Relaxed structures from a DFT study of SiHBr3 adsorbed on Si-terminated C49-TiSi2(021) (axes a < c < b)

They can include metastable forms and reference structures, such as a clean host or a free molecule. Learned potentials proposed many of the starting structures, and made any amorphous part.

A slab (Br3HSi61Ti30), relaxed in rev-vdW-DF2 with the first 50 atoms held:
95
Lattice="11.7086 0 0 -1.6479 11.592 0 0 0 27.5" pbc="T T F"
Si 1.822 2.099 6
Si 10.859 4.418 6
Si 8.188 6.736 6
Si 5.517 9.055 6
Si 2.845 11.373 6
Si 8.806 2.053 6.371
Si 6.135 4.371 6.371
Si 3.464 6.689 6.371
Si 0.793 9.008 6.371
Si 9.83 11.326 6.371
Ti 7.108 0.096 7.026
Ti 4.437 2.414 7.026
Ti 1.766 4.732 7.026
Ti -0.906 7.051 7.026
Ti 8.132 9.369 7.026
Ti 11.299 2.226 7.299
Ti 8.627 4.544 7.299
Ti 5.956 6.863 7.299
Ti 3.285 9.181 7.299
Ti 0.614 11.499 7.299
Si 9.6 0.269 7.954
Si 6.929 2.587 7.954
Si 4.258 4.906 7.954
Si 1.586 7.224 7.954
Si -1.085 9.543 7.954
Si 4.876 0.222 8.325
Si 2.205 2.541 8.325
Si -0.466 4.859 8.325
Si 8.571 7.177 8.325
Si 5.9 9.496 8.325
Si 0.732 0.844 9.162
Si 9.77 3.162 9.162
Si 7.098 5.481 9.162
Si 4.427 7.799 9.162
Si 1.756 10.117 9.162
Si 7.717 0.797 9.533
Si 5.045 3.115 9.533
Si 2.374 5.434 9.533
Si -0.297 7.752 9.533
Si 8.74 10.07 9.533
Ti 3.347 1.158 10.188
Ti 0.676 3.477 10.188
Ti 9.713 5.795 10.188
Ti 7.042 8.114 10.188
Ti 4.371 10.432 10.188
Ti 10.209 0.97 10.46
Ti 7.538 3.289 10.46
Ti 4.866 5.607 10.46
Ti 2.195 7.926 10.46
Ti -0.476 10.244 10.46
Si 5.844 1.337 11.136
Si 3.172 3.655 11.135
Si 0.501 5.973 11.135
Si 9.539 8.293 11.136
Si 6.867 10.611 11.146
Si 1.144 1.321 11.514
Si 10.184 3.637 11.514
Si 7.514 5.961 11.511
Si 4.841 8.275 11.513
Si 2.173 10.597 11.511
Si 8.712 1.938 12.325
Si 6.044 4.267 12.325
Si 3.37 6.582 12.325
Si 0.702 8.903 12.325
Si 9.73 11.217 12.325
Si 3.926 1.828 12.811
Si 1.253 4.142 12.813
Si 10.294 6.462 12.811
Si 7.625 8.779 12.822
Si 4.947 11.103 12.821
Ti 11.25 2.169 13.341
Ti 8.579 4.497 13.329
Ti 5.909 6.803 13.331
Ti 3.233 9.126 13.331
Ti 0.574 11.445 13.329
Ti 6.463 2.053 13.618
Ti 3.79 4.367 13.613
Ti 1.119 6.685 13.613
Ti 10.161 9.006 13.618
Ti 7.484 11.322 13.652
Si 5.776 9.353 14.324
Si 4.789 0.135 14.369
Si 2.124 2.446 14.369
Si -0.548 4.766 14.369
Si 8.497 7.079 14.369
Si 8.892 2.185 14.633
Si 6.215 4.469 14.642
Si 3.543 6.78 14.642
Si 0.878 9.101 14.642
Si 9.949 11.43 14.633
H 7.35 11.168 15.914
Si 7.308 11.116 17.409
Br 7.969 9.102 18.033
Br 5.227 11.509 18.039
Br 10.332 1.09 18.169

A slab (Br3HSi61Ti30), relaxed in rev-vdW-DF2 with the first 50 atoms held:
95
Lattice="11.7086 0 0 -1.6479 11.592 0 0 0 27.5" pbc="T T F"
Si 1.822 2.099 6
Si 10.859 4.418 6
Si 8.188 6.736 6
Si 5.517 9.055 6
Si 2.845 11.373 6
Si 8.806 2.053 6.371
Si 6.135 4.371 6.371
Si 3.464 6.689 6.371
Si 0.793 9.008 6.371
Si 9.83 11.326 6.371
Ti 7.108 0.096 7.026
Ti 4.437 2.414 7.026
Ti 1.766 4.732 7.026
Ti -0.906 7.051 7.026
Ti 8.132 9.369 7.026
Ti 11.299 2.226 7.299
Ti 8.627 4.544 7.299
Ti 5.956 6.863 7.299
Ti 3.285 9.181 7.299
Ti 0.614 11.499 7.299
Si 9.6 0.269 7.954
Si 6.929 2.587 7.954
Si 4.258 4.906 7.954
Si 1.586 7.224 7.954
Si -1.085 9.543 7.954
Si 4.876 0.222 8.325
Si 2.205 2.541 8.325
Si -0.466 4.859 8.325
Si 8.571 7.177 8.325
Si 5.9 9.496 8.325
Si 0.732 0.844 9.162
Si 9.77 3.162 9.162
Si 7.098 5.481 9.162
Si 4.427 7.799 9.162
Si 1.756 10.117 9.162
Si 7.717 0.797 9.533
Si 5.045 3.115 9.533
Si 2.374 5.434 9.533
Si -0.297 7.752 9.533
Si 8.74 10.07 9.533
Ti 3.347 1.158 10.188
Ti 0.676 3.477 10.188
Ti 9.713 5.795 10.188
Ti 7.042 8.114 10.188
Ti 4.371 10.432 10.188
Ti 10.209 0.97 10.46
Ti 7.538 3.289 10.46
Ti 4.866 5.607 10.46
Ti 2.195 7.926 10.46
Ti -0.476 10.244 10.46
Si 5.844 1.337 11.134
Si 3.172 3.655 11.135
Si 0.501 5.974 11.134
Si 9.538 8.293 11.135
Si 6.868 10.61 11.135
Si 1.149 1.324 11.515
Si 10.186 3.643 11.515
Si 7.515 5.96 11.516
Si 4.843 8.279 11.517
Si 2.173 10.598 11.516
Si 8.716 1.948 12.328
Si 6.044 4.266 12.328
Si 3.373 6.584 12.328
Si 0.702 8.904 12.328
Si 9.739 11.222 12.326
Si 3.929 1.823 12.811
Si 1.251 4.145 12.812
Si 10.291 6.464 12.808
Si 7.62 8.78 12.814
Si 4.951 11.099 12.809
Ti 11.251 2.17 13.334
Ti 8.582 4.49 13.339
Ti 5.908 6.808 13.34
Ti 3.237 9.128 13.34
Ti 0.565 11.445 13.334
Ti 6.462 2.048 13.614
Ti 3.788 4.365 13.615
Ti 1.118 6.685 13.614
Ti 10.156 9.004 13.614
Ti 7.485 11.322 13.614
Si 2.119 2.44 14.347
Si 4.803 0.126 14.365
Si -0.553 4.773 14.364
Si 8.491 7.083 14.367
Si 5.817 9.403 14.367
Si 8.887 2.145 14.645
Si 6.218 4.462 14.644
Si 3.542 6.782 14.644
Si 0.873 9.1 14.645
Si 9.91 11.419 14.643
Br 2.618 0.242 17.771
Br 0.04 2.796 17.789
Br 3.545 3.754 17.969
Si 2.044 2.236 18.558
H 1.987 2.166 20.034

A slab (Br3HSi61Ti30), relaxed in rev-vdW-DF2 with the first 50 atoms held:
95
Lattice="11.7086 0 0 -1.6479 11.592 0 0 0 27.5" pbc="T T F"
Si 1.822 2.099 6
Si 10.859 4.418 6
Si 8.188 6.736 6
Si 5.517 9.055 6
Si 2.845 11.373 6
Si 8.806 2.053 6.371
Si 6.135 4.371 6.371
Si 3.464 6.689 6.371
Si 0.793 9.008 6.371
Si 9.83 11.326 6.371
Ti 7.108 0.096 7.026
Ti 4.437 2.414 7.026
Ti 1.766 4.732 7.026
Ti -0.906 7.051 7.026
Ti 8.132 9.369 7.026
Ti 11.299 2.226 7.299
Ti 8.627 4.544 7.299
Ti 5.956 6.863 7.299
Ti 3.285 9.181 7.299
Ti 0.614 11.499 7.299
Si 9.6 0.269 7.954
Si 6.929 2.587 7.954
Si 4.258 4.906 7.954
Si 1.586 7.224 7.954
Si -1.085 9.543 7.954
Si 4.876 0.222 8.325
Si 2.205 2.541 8.325
Si -0.466 4.859 8.325
Si 8.571 7.177 8.325
Si 5.9 9.496 8.325
Si 0.732 0.844 9.162
Si 9.77 3.162 9.162
Si 7.098 5.481 9.162
Si 4.427 7.799 9.162
Si 1.756 10.117 9.162
Si 7.717 0.797 9.533
Si 5.045 3.115 9.533
Si 2.374 5.434 9.533
Si -0.297 7.752 9.533
Si 8.74 10.07 9.533
Ti 3.347 1.158 10.188
Ti 0.676 3.477 10.188
Ti 9.713 5.795 10.188
Ti 7.042 8.114 10.188
Ti 4.371 10.432 10.188
Ti 10.209 0.97 10.46
Ti 7.538 3.289 10.46
Ti 4.866 5.607 10.46
Ti 2.195 7.926 10.46
Ti -0.476 10.244 10.46
Si 5.844 1.337 11.146
Si 3.173 3.655 11.136
Si 0.501 5.974 11.135
Si 9.539 8.292 11.135
Si 6.867 10.611 11.136
Si 1.15 1.323 11.511
Si 10.182 3.639 11.514
Si 7.513 5.956 11.514
Si 4.843 8.28 11.511
Si 2.169 10.594 11.513
Si 8.707 1.943 12.325
Si 6.041 4.257 12.326
Si 3.373 6.585 12.325
Si 0.699 8.9 12.325
Si 9.739 11.221 12.325
Si 3.924 1.83 12.821
Si 1.254 4.146 12.811
Si 10.29 6.46 12.813
Si 7.623 8.78 12.811
Si 4.954 11.097 12.821
Ti 11.259 2.171 13.328
Ti 8.578 4.487 13.341
Ti 5.908 6.816 13.329
Ti 3.238 9.122 13.331
Ti 0.561 11.445 13.331
Ti 3.791 4.372 13.618
Ti 1.119 6.685 13.613
Ti 10.156 9.004 13.613
Ti 7.489 11.324 13.618
Ti 6.461 2.048 13.652
Si 4.752 0.08 14.324
Si 2.118 2.453 14.369
Si -0.547 4.765 14.369
Si 8.489 7.084 14.369
Si 5.825 9.397 14.368
Si 8.925 2.156 14.633
Si 6.221 4.503 14.633
Si 3.544 6.787 14.642
Si 0.872 9.098 14.642
Si 9.915 11.419 14.642
H 6.325 1.887 15.917
Si 6.29 1.846 17.413
Br 4.214 2.26 18.047
Br 5.288 11.42 18.042
Br 7.683 3.402 18.163

A slab (Br3HSi61Ti30), relaxed in rev-vdW-DF2 with the first 50 atoms held:
95
Lattice="11.7086 0 0 -1.6479 11.592 0 0 0 27.5" pbc="T T F"
Si 1.822 2.099 6
Si 10.859 4.418 6
Si 8.188 6.736 6
Si 5.517 9.055 6
Si 2.845 11.373 6
Si 8.806 2.053 6.371
Si 6.135 4.371 6.371
Si 3.464 6.689 6.371
Si 0.793 9.008 6.371
Si 9.83 11.326 6.371
Ti 7.108 0.096 7.026
Ti 4.437 2.414 7.026
Ti 1.766 4.732 7.026
Ti -0.906 7.051 7.026
Ti 8.132 9.369 7.026
Ti 11.299 2.226 7.299
Ti 8.627 4.544 7.299
Ti 5.956 6.863 7.299
Ti 3.285 9.181 7.299
Ti 0.614 11.499 7.299
Si 9.6 0.269 7.954
Si 6.929 2.587 7.954
Si 4.258 4.906 7.954
Si 1.586 7.224 7.954
Si -1.085 9.543 7.954
Si 4.876 0.222 8.325
Si 2.205 2.541 8.325
Si -0.466 4.859 8.325
Si 8.571 7.177 8.325
Si 5.9 9.496 8.325
Si 0.732 0.844 9.162
Si 9.77 3.162 9.162
Si 7.098 5.481 9.162
Si 4.427 7.799 9.162
Si 1.756 10.117 9.162
Si 7.717 0.797 9.533
Si 5.045 3.115 9.533
Si 2.374 5.434 9.533
Si -0.297 7.752 9.533
Si 8.74 10.07 9.533
Ti 3.347 1.158 10.188
Ti 0.676 3.477 10.188
Ti 9.713 5.795 10.188
Ti 7.042 8.114 10.188
Ti 4.371 10.432 10.188
Ti 10.209 0.97 10.46
Ti 7.538 3.289 10.46
Ti 4.866 5.607 10.46
Ti 2.195 7.926 10.46
Ti -0.476 10.244 10.46
Si 5.843 1.338 11.135
Si 3.172 3.656 11.136
Si 0.502 5.974 11.136
Si 9.539 8.292 11.136
Si 6.867 10.61 11.136
Si 1.149 1.323 11.516
Si 10.187 3.642 11.516
Si 7.515 5.96 11.515
Si 4.844 8.28 11.516
Si 2.172 10.599 11.516
Si 8.716 1.948 12.328
Si 6.044 4.266 12.327
Si 3.373 6.583 12.323
Si 0.702 8.903 12.327
Si 9.738 11.221 12.327
Si 3.926 1.824 12.812
Si 1.254 4.143 12.814
Si 10.293 6.461 12.811
Si 7.621 8.777 12.815
Si 4.947 11.103 12.808
Ti 11.251 2.171 13.339
Ti 8.58 4.491 13.338
Ti 5.906 6.807 13.334
Ti 3.239 9.127 13.335
Ti 0.566 11.444 13.339
Ti 6.461 2.05 13.614
Ti 3.791 4.366 13.616
Ti 1.121 6.686 13.614
Ti 10.155 9.004 13.615
Ti 7.483 11.32 13.613
Si 4.793 0.13 14.368
Si 2.124 2.444 14.367
Si -0.548 4.765 14.368
Si 8.495 7.077 14.365
Si 5.809 9.402 14.35
Si 8.887 2.147 14.643
Si 6.216 4.465 14.644
Si 3.545 6.78 14.64
Si 0.873 9.1 14.643
Si 9.907 11.418 14.644
Br 3.237 8.803 17.841
Br 6.779 8.01 17.853
Br 5.687 11.479 17.851
Si 5.238 9.435 18.571
H 5.224 9.428 20.05

A slab (Br3HSi61Ti30), relaxed in rev-vdW-DF2 with the first 50 atoms held:
95
Lattice="11.7086 0 0 -1.6479 11.592 0 0 0 27.5" pbc="T T F"
Si 1.822 2.099 6
Si 10.859 4.418 6
Si 8.188 6.736 6
Si 5.517 9.055 6
Si 2.845 11.373 6
Si 8.806 2.053 6.371
Si 6.135 4.371 6.371
Si 3.464 6.689 6.371
Si 0.793 9.008 6.371
Si 9.83 11.326 6.371
Ti 7.108 0.096 7.026
Ti 4.437 2.414 7.026
Ti 1.766 4.732 7.026
Ti -0.906 7.051 7.026
Ti 8.132 9.369 7.026
Ti 11.299 2.226 7.299
Ti 8.627 4.544 7.299
Ti 5.956 6.863 7.299
Ti 3.285 9.181 7.299
Ti 0.614 11.499 7.299
Si 9.6 0.269 7.954
Si 6.929 2.587 7.954
Si 4.258 4.906 7.954
Si 1.586 7.224 7.954
Si -1.085 9.543 7.954
Si 4.876 0.222 8.325
Si 2.205 2.541 8.325
Si -0.466 4.859 8.325
Si 8.571 7.177 8.325
Si 5.9 9.496 8.325
Si 0.732 0.844 9.162
Si 9.77 3.162 9.162
Si 7.098 5.481 9.162
Si 4.427 7.799 9.162
Si 1.756 10.117 9.162
Si 7.717 0.797 9.533
Si 5.045 3.115 9.533
Si 2.374 5.434 9.533
Si -0.297 7.752 9.533
Si 8.74 10.07 9.533
Ti 3.347 1.158 10.188
Ti 0.676 3.477 10.188
Ti 9.713 5.795 10.188
Ti 7.042 8.114 10.188
Ti 4.371 10.432 10.188
Ti 10.209 0.97 10.46
Ti 7.538 3.289 10.46
Ti 4.866 5.607 10.46
Ti 2.195 7.926 10.46
Ti -0.476 10.244 10.46
Si 5.844 1.337 11.136
Si 3.172 3.655 11.135
Si 0.501 5.973 11.135
Si 9.539 8.293 11.136
Si 6.868 10.611 11.146
Si 1.144 1.321 11.514
Si 10.184 3.638 11.514
Si 7.514 5.961 11.511
Si 4.841 8.275 11.513
Si 2.173 10.597 11.511
Si 8.712 1.939 12.325
Si 6.044 4.267 12.325
Si 3.371 6.582 12.325
Si 0.702 8.903 12.325
Si 9.73 11.217 12.325
Si 3.925 1.827 12.812
Si 1.253 4.142 12.813
Si 10.294 6.462 12.811
Si 7.625 8.779 12.822
Si 4.947 11.103 12.821
Ti 11.25 2.169 13.341
Ti 8.579 4.497 13.329
Ti 5.909 6.803 13.331
Ti 3.233 9.126 13.331
Ti 0.574 11.445 13.329
Ti 6.462 2.053 13.618
Ti 3.79 4.367 13.613
Ti 1.119 6.685 13.613
Ti 10.161 9.006 13.618
Ti 7.485 11.322 13.651
Si 5.775 9.354 14.324
Si 4.79 0.134 14.369
Si 2.124 2.446 14.369
Si -0.548 4.765 14.369
Si 8.497 7.079 14.369
Si 8.892 2.184 14.633
Si 6.215 4.468 14.642
Si 3.543 6.78 14.642
Si 0.878 9.101 14.642
Si 9.948 11.429 14.632
H 7.346 11.155 15.92
Si 7.311 11.119 17.416
Br 6.897 0 18.053
Br 7.902 9.087 18.051
Br 10.394 1.048 18.159
